Relaxed structures from a DFT study of iPrOH adsorbed on α-cristobalite SiO2(101) with 4.9 Si-CH3 per nm²

They can include metastable forms and reference structures, such as a clean host or a free molecule. Learned potentials proposed many of the starting structures, and made any amorphous part.

A slab (C11H40O57Si32), relaxed in r2SCAN+rVV10 with the first 40 atoms held:
140
Lattice="12.8567 0 0 -2.0524 12.6918 0 0 0 30" pbc="T T F"
H 7.08 2.814 5
H 3.353 5.987 5
H -0.375 9.16 5
H 8.755 12.333 5
H 1.73 0.184 5.474
H 10.859 3.357 5.474
H 7.132 6.53 5.474
H 3.405 9.703 5.474
O 5.86 1.102 6.332
O 2.133 4.275 6.332
O 11.262 7.448 6.332
O 7.535 10.621 6.332
Si 6.589 2.542 6.355
Si 2.862 5.715 6.355
Si -0.866 8.888 6.355
Si 8.264 12.061 6.355
Si 2.254 0.294 6.843
O 9.267 0.518 6.773
Si 11.383 3.467 6.843
O 5.539 3.691 6.773
Si 7.656 6.64 6.843
O 1.812 6.864 6.773
Si 3.929 9.813 6.843
O 10.941 10.037 6.773
O 0 2.816 6.898
O 9.129 5.989 6.898
O 5.402 9.162 6.898
O 1.675 12.335 6.898
Si 5.232 0.017 7.345
O 2.383 1.84 7.29
Si 1.505 3.19 7.345
O 11.512 5.013 7.29
Si 10.634 6.363 7.345
O 7.785 8.186 7.29
Si 6.907 9.536 7.345
O 4.058 11.358 7.29
O 7.806 2.577 7.414
O 4.078 5.75 7.414
O 0.351 8.923 7.414
O 9.48 12.096 7.414
Si 9.103 1.719 7.845
Si 5.375 4.893 7.84
Si 1.648 8.066 7.841
Si 10.778 11.239 7.84
O 10.408 2.672 7.866
O 6.68 5.845 7.865
O 2.953 9.019 7.865
O -0.773 12.19 7.864
O 5.271 0.636 8.839
O 1.556 3.822 8.836
O 10.662 6.977 8.844
O 6.961 10.15 8.839
O 8.902 1.128 9.336
O 5.163 4.289 9.318
O 1.437 7.47 9.323
O 10.561 10.639 9.317
Si 4.754 0.362 10.34
O 0.279 2.087 10.299
Si 1.018 3.522 10.327
Si 10.141 6.701 10.347
Si 6.431 9.872 10.335
O 9.402 5.264 10.371
O 5.681 8.446 10.365
O 1.975 11.615 10.387
O 5.383 11.034 10.736
Si 9.554 1.266 10.806
O 3.713 1.512 10.777
O 7.275 3.756 10.824
Si 5.812 4.44 10.787
O -0.026 4.668 10.778
O 3.558 6.937 10.811
Si 2.091 7.609 10.791
O 9.105 7.854 10.798
O -0.164 10.11 10.789
Si -1.633 10.783 10.781
O 11.022 0.603 10.852
O 5.972 5.99 11.219
O 2.237 9.156 11.246
O -1.474 12.335 11.214
Si 12.531 0.987 11.331
O 9.671 2.809 11.276
Si 5.046 7.32 11.344
O 5.991 0.422 11.386
O 2.222 3.544 11.411
Si 8.757 4.154 11.362
O 11.368 6.731 11.403
O 7.641 9.921 11.409
Si 1.312 10.49 11.351
O 4.839 3.695 11.836
O 1.13 6.839 11.832
O 10.268 10.023 11.829
Si 5.216 12.218 11.83
O 8.608 0.461 11.856
Si 3.547 2.715 11.858
Si -0.179 5.879 11.853
Si 8.955 9.072 11.872
C 12.526 1.631 13.054
H 11.74 2.384 13.147
C 8.66 4.76 13.101
C 4.962 7.877 13.101
C 1.186 11.061 13.102
H 7.852 5.49 13.184
H 4.136 8.578 13.228
H 0.323 11.723 13.207
H 0.614 2.101 13.327
H 9.58 5.246 13.429
H 5.876 8.372 13.431
H 2.067 11.607 13.44
H 7.744 12.352 13.404
C 4.979 11.54 13.525
C 3.402 2.084 13.582
C -0.357 5.273 13.583
C 8.779 8.486 13.605
H 4.126 10.861 13.552
H 2.637 1.316 13.688
H 11.671 4.575 13.7
H 7.974 7.763 13.732
H 12.302 0.824 13.752
H 8.444 3.938 13.786
H 4.781 7.022 13.756
H 1.034 10.209 13.769
H 5.862 10.976 13.834
H 4.358 1.651 13.886
H 0.558 4.764 13.893
H 9.709 8.015 13.932
O 8.301 12.039 14.13
H 8.587 9.348 14.248
H 3.17 2.897 14.274
H -0.52 6.114 14.262
H 4.804 12.332 14.256
H 8.694 1.442 14.425
H 10.293 1.943 14.992
C 9.427 1.32 15.225
C 7.789 12.556 15.362
H 6.908 11.967 15.659
H 11.804 0.268 16.148
H 8.98 1.682 16.154
H 9.176 11.311 16.44
C 8.874 12.359 16.399
H 8.521 12.657 17.388

A slab (C11H40O57Si32), relaxed in r2SCAN+rVV10 with the first 40 atoms held:
140
Lattice="12.8567 0 0 -2.0524 12.6918 0 0 0 30" pbc="T T F"
H 7.08 2.814 5
H 3.353 5.987 5
H -0.375 9.16 5
H 8.755 12.333 5
H 1.73 0.184 5.474
H 10.859 3.357 5.474
H 7.132 6.53 5.474
H 3.405 9.703 5.474
O 5.86 1.102 6.332
O 2.133 4.275 6.332
O 11.262 7.448 6.332
O 7.535 10.621 6.332
Si 6.589 2.542 6.355
Si 2.862 5.715 6.355
Si -0.866 8.888 6.355
Si 8.264 12.061 6.355
Si 2.254 0.294 6.843
O 9.267 0.518 6.773
Si 11.383 3.467 6.843
O 5.539 3.691 6.773
Si 7.656 6.64 6.843
O 1.812 6.864 6.773
Si 3.929 9.813 6.843
O 10.941 10.037 6.773
O 0 2.816 6.898
O 9.129 5.989 6.898
O 5.402 9.162 6.898
O 1.675 12.335 6.898
Si 5.232 0.017 7.345
O 2.383 1.84 7.29
Si 1.505 3.19 7.345
O 11.512 5.013 7.29
Si 10.634 6.363 7.345
O 7.785 8.186 7.29
Si 6.907 9.536 7.345
O 4.058 11.358 7.29
O 7.806 2.577 7.414
O 4.078 5.75 7.414
O 0.351 8.923 7.414
O 9.48 12.096 7.414
Si 9.104 1.72 7.846
Si 5.375 4.893 7.84
Si 1.648 8.066 7.841
Si 10.777 11.238 7.839
O 10.409 2.671 7.866
O 6.68 5.846 7.865
O 2.954 9.018 7.865
O -0.774 12.191 7.865
O 5.271 0.633 8.841
O 1.551 3.806 8.842
O 10.669 6.99 8.839
O 6.965 10.144 8.841
O 8.902 1.143 9.341
O 5.162 4.285 9.315
O 1.431 7.469 9.322
O 10.558 10.633 9.315
Si 4.731 0.361 10.337
O 0.243 2.104 10.334
Si 1.008 3.527 10.335
O 9.404 5.262 10.33
Si 10.139 6.7 10.335
Si 6.421 9.881 10.335
O 5.644 8.47 10.373
O 1.929 11.625 10.361
O 5.402 11.071 10.721
Si 9.53 1.293 10.82
O 3.703 1.527 10.767
O 7.272 3.769 10.824
Si 5.808 4.448 10.784
O -0.023 4.691 10.764
O 3.542 6.936 10.819
Si 2.08 7.617 10.791
O 9.098 7.85 10.79
O -0.182 10.104 10.812
Si -1.646 10.784 10.781
O 10.989 0.607 10.885
O 5.967 6.005 11.196
O 2.234 9.169 11.23
O -1.495 12.337 11.207
Si 12.505 0.985 11.347
O 9.667 2.833 11.297
Si 5.031 7.324 11.345
Si 1.303 10.497 11.345
O 5.945 0.39 11.409
O 2.208 3.544 11.423
Si 8.753 4.184 11.356
O 11.353 6.733 11.407
O 7.625 9.908 11.416
O 4.828 3.712 11.83
O 1.111 6.864 11.838
O 10.244 10.034 11.831
Si 5.2 12.224 11.842
O 8.543 0.536 11.867
Si 3.544 2.722 11.859
Si -0.187 5.889 11.851
Si 8.944 9.063 11.862
C 12.515 1.578 13.091
C 8.647 4.856 13.065
H 7.921 5.672 13.068
C 4.956 7.857 13.109
C 1.209 11.073 13.096
H 11.695 2.282 13.245
H 0.366 11.758 13.208
H 0.586 2.091 13.347
H 4.1 8.516 13.264
H 9.595 5.251 13.43
H 5.85 8.393 13.429
H 2.109 11.596 13.422
C 5.008 11.521 13.53
H 8.28 1.518 13.587
C 3.414 2.092 13.583
C -0.363 5.256 13.571
C 8.782 8.481 13.601
H 4.203 10.787 13.561
H 2.655 1.319 13.698
H 8.292 4.082 13.749
H 11.68 4.537 13.667
H 7.949 7.796 13.749
H 12.381 0.747 13.786
H 4.829 6.986 13.757
H 1.043 10.226 13.765
H 5.93 11.019 13.831
H 4.377 1.671 13.885
H 0.561 4.762 13.88
H 9.697 7.967 13.905
H 3.181 2.907 14.272
H -0.551 6.079 14.265
H 8.643 9.337 14.267
H 4.8 12.306 14.259
H 10.022 0.054 14.384
O 8.067 1.889 14.456
H 10.015 2.537 14.712
C 9.272 1.902 15.222
C 9.838 0.499 15.365
H 10.782 0.513 15.916
H 7.077 12.556 15.903
H 8.531 3.534 16.415
C 8.933 2.53 16.557
H 8.179 1.928 17.07
H 9.819 2.594 17.19

A slab (C11H40O57Si32), relaxed in r2SCAN+rVV10 with the first 40 atoms held:
140
Lattice="12.8567 0 0 -2.0524 12.6918 0 0 0 30" pbc="T T F"
H 7.08 2.814 5
H 3.353 5.987 5
H -0.375 9.16 5
H 8.755 12.333 5
H 1.73 0.184 5.474
H 10.859 3.357 5.474
H 7.132 6.53 5.474
H 3.405 9.703 5.474
O 5.86 1.102 6.332
O 2.133 4.275 6.332
O 11.262 7.448 6.332
O 7.535 10.621 6.332
Si 6.589 2.542 6.355
Si 2.862 5.715 6.355
Si -0.866 8.888 6.355
Si 8.264 12.061 6.355
Si 2.254 0.294 6.843
O 9.267 0.518 6.773
Si 11.383 3.467 6.843
O 5.539 3.691 6.773
Si 7.656 6.64 6.843
O 1.812 6.864 6.773
Si 3.929 9.813 6.843
O 10.941 10.037 6.773
O 0 2.816 6.898
O 9.129 5.989 6.898
O 5.402 9.162 6.898
O 1.675 12.335 6.898
Si 5.232 0.017 7.345
O 2.383 1.84 7.29
Si 1.505 3.19 7.345
O 11.512 5.013 7.29
Si 10.634 6.363 7.345
O 7.785 8.186 7.29
Si 6.907 9.536 7.345
O 4.058 11.358 7.29
O 7.806 2.577 7.414
O 4.078 5.75 7.414
O 0.351 8.923 7.414
O 9.48 12.096 7.414
Si 9.104 1.719 7.841
Si 5.375 4.893 7.841
Si 1.649 8.066 7.841
Si 10.777 11.239 7.844
O 10.408 2.674 7.865
O 6.681 5.845 7.865
O 2.953 9.018 7.865
O -0.774 12.191 7.865
O 5.269 0.63 8.843
O 1.546 3.824 8.835
O 10.686 6.967 8.842
O 6.941 10.152 8.841
O 8.909 1.113 9.321
O 5.16 4.297 9.321
O 1.434 7.469 9.322
O 10.563 10.657 9.332
Si 4.725 0.364 10.339
O 0.233 2.117 10.305
Si 0.994 3.544 10.323
Si 10.133 6.728 10.337
Si 6.402 9.897 10.341
O 9.349 5.32 10.395
O 5.646 8.471 10.375
O 1.91 11.633 10.362
O 9.129 7.932 10.708
Si 9.527 1.287 10.801
O 3.692 1.534 10.754
O 7.26 3.767 10.836
Si 5.799 4.453 10.794
O -0.04 4.702 10.766
O 3.54 6.946 10.835
Si 2.076 7.623 10.794
Si -1.662 10.812 10.809
O 5.378 11.071 10.759
O 10.99 0.598 10.893
O -0.204 10.123 10.858
O 9.692 2.846 11.199
O 5.957 6.006 11.225
O 2.219 9.176 11.228
O -1.503 12.366 11.246
Si 12.496 1.019 11.34
O 5.928 0.396 11.42
O 2.196 3.558 11.408
Si 8.748 4.162 11.358
O 11.34 6.751 11.417
Si 5.03 7.337 11.357
O 7.614 9.93 11.414
Si 1.297 10.508 11.357
O 8.537 0.56 11.842
Si 3.525 2.726 11.845
O 4.815 3.71 11.835
O 1.103 6.87 11.837
Si 8.929 9.077 11.844
Si -0.199 5.903 11.853
O 10.208 10.085 11.864
Si 5.203 12.254 11.864
C 12.5 1.677 13.069
C 8.676 4.668 13.132
C 4.956 7.899 13.113
C 1.237 11.088 13.106
H 0.418 2.433 13.21
H 4.107 8.573 13.245
H 0.477 11.865 13.206
H 11.538 2.14 13.298
H 7.806 5.303 13.305
H 5.855 8.431 13.428
H 2.186 11.504 13.447
H 8.851 11.819 13.438
H 9.56 5.219 13.453
H 7.981 7.534 13.491
C 8.727 8.328 13.511
C 3.348 2.093 13.565
C -0.376 5.283 13.578
C 5.038 11.612 13.577
H 2.503 1.413 13.673
H 11.699 4.53 13.673
H 4.286 10.828 13.656
H 12.677 0.889 13.801
H 8.574 3.783 13.764
H 4.812 7.045 13.779
H 9.671 7.893 13.846
H 0.964 10.264 13.77
H 4.253 1.557 13.859
H 0.564 4.839 13.912
H 6 11.214 13.906
H 8.414 9.088 14.227
O 8.377 11.585 14.245
H 3.208 2.922 14.263
H -0.612 6.11 14.252
H -1.795 11.437 14.305
H 4.766 12.421 14.261
H 10.44 10.058 15.208
C 10.565 11.142 15.232
C 9.217 11.83 15.377
H 11.426 0.222 15.478
H -1.636 11.4 16.067
H 8.275 10.264 16.511
C 8.446 11.34 16.585
H 7.478 11.839 16.646
H 9.001 11.541 17.502

A slab (C11H40O57Si32), relaxed in r2SCAN+rVV10 with the first 40 atoms held:
140
Lattice="12.8567 0 0 -2.0524 12.6918 0 0 0 30" pbc="T T F"
H 7.08 2.814 5
H 3.353 5.987 5
H -0.375 9.16 5
H 8.755 12.333 5
H 1.73 0.184 5.474
H 10.859 3.357 5.474
H 7.132 6.53 5.474
H 3.405 9.703 5.474
O 5.86 1.102 6.332
O 2.133 4.275 6.332
O 11.262 7.448 6.332
O 7.535 10.621 6.332
Si 6.589 2.542 6.355
Si 2.862 5.715 6.355
Si -0.866 8.888 6.355
Si 8.264 12.061 6.355
Si 2.254 0.294 6.843
O 9.267 0.518 6.773
Si 11.383 3.467 6.843
O 5.539 3.691 6.773
Si 7.656 6.64 6.843
O 1.812 6.864 6.773
Si 3.929 9.813 6.843
O 10.941 10.037 6.773
O 0 2.816 6.898
O 9.129 5.989 6.898
O 5.402 9.162 6.898
O 1.675 12.335 6.898
Si 5.232 0.017 7.345
O 2.383 1.84 7.29
Si 1.505 3.19 7.345
O 11.512 5.013 7.29
Si 10.634 6.363 7.345
O 7.785 8.186 7.29
Si 6.907 9.536 7.345
O 4.058 11.358 7.29
O 7.806 2.577 7.414
O 4.078 5.75 7.414
O 0.351 8.923 7.414
O 9.48 12.096 7.414
Si 9.103 1.719 7.846
Si 5.375 4.893 7.839
Si 1.648 8.066 7.841
Si 10.778 11.238 7.84
O 10.409 2.672 7.866
O 6.68 5.845 7.865
O 2.954 9.018 7.865
O -0.774 12.191 7.865
O 5.273 0.633 8.84
O 1.553 3.813 8.84
O 10.669 6.989 8.839
O 6.964 10.146 8.84
O 8.9 1.138 9.341
O 5.157 4.285 9.314
O 1.434 7.468 9.321
O 10.561 10.635 9.316
Si 4.75 0.358 10.341
O 0.282 2.082 10.321
Si 1.022 3.517 10.335
O 9.415 5.254 10.332
Si 10.146 6.695 10.338
Si 6.43 9.876 10.336
O 5.663 8.459 10.374
O 1.964 11.615 10.377
O 5.401 11.056 10.73
Si 9.547 1.279 10.813
O 3.714 1.514 10.776
O 7.277 3.761 10.805
Si 5.813 4.442 10.778
O -0.022 4.665 10.783
O 3.554 6.93 10.808
Si 2.088 7.607 10.789
O 9.101 7.835 10.803
O -0.166 10.105 10.796
Si -1.634 10.777 10.781
O 11.011 0.61 10.858
O 5.974 5.995 11.201
O 2.24 9.155 11.238
O -1.486 12.326 11.221
Si 12.522 0.981 11.344
O 9.67 2.82 11.291
Si 8.758 4.168 11.342
Si 5.039 7.318 11.343
Si 1.314 10.488 11.348
O 5.977 0.408 11.399
O 2.228 3.544 11.417
O 11.366 6.722 11.403
O 7.641 9.909 11.409
O 4.847 3.697 11.833
O 1.126 6.843 11.832
O 10.265 10.011 11.826
Si 5.215 12.221 11.841
O 8.583 0.499 11.866
Si 3.555 2.715 11.86
Si -0.178 5.877 11.856
Si 8.953 9.059 11.867
H 7.936 5.676 13.047
C 12.509 1.603 13.072
H 11.82 2.447 13.14
C 8.637 4.839 13.053
C 4.956 7.849 13.108
C 1.204 11.058 13.1
H 0.369 11.754 13.205
H 4.084 8.486 13.265
H 0.634 1.95 13.398
H 9.589 5.205 13.439
H 5.837 8.407 13.426
H 2.107 11.564 13.441
H 4.219 10.745 13.51
C 4.988 11.518 13.526
C 3.426 2.088 13.586
C -0.353 5.276 13.588
C 8.779 8.491 13.609
H 9.394 0.395 13.672
H 2.671 1.312 13.702
H 8.251 4.086 13.741
H 11.667 4.59 13.716
H 12.151 0.833 13.758
H 4.852 6.976 13.756
H 7.938 7.816 13.759
H 1.016 10.21 13.763
H 4.389 1.663 13.883
H 0.557 4.753 13.892
H 9.688 7.972 13.921
H 5.914 11.067 13.887
H 4.692 12.28 14.248
H 3.194 2.9 14.278
H -0.497 6.119 14.267
H 8.646 9.356 14.264
H 9.933 2.461 14.429
O 9.805 0.4 14.547
H 7.523 1.873 14.476
C 9.582 1.685 15.126
C 8.103 1.911 15.402
H 7.935 2.886 15.866
H 7.729 1.138 16.078
H 11.471 1.597 16.156
C 10.416 1.748 16.388
H 10.302 2.715 16.88
H 10.101 0.964 17.081
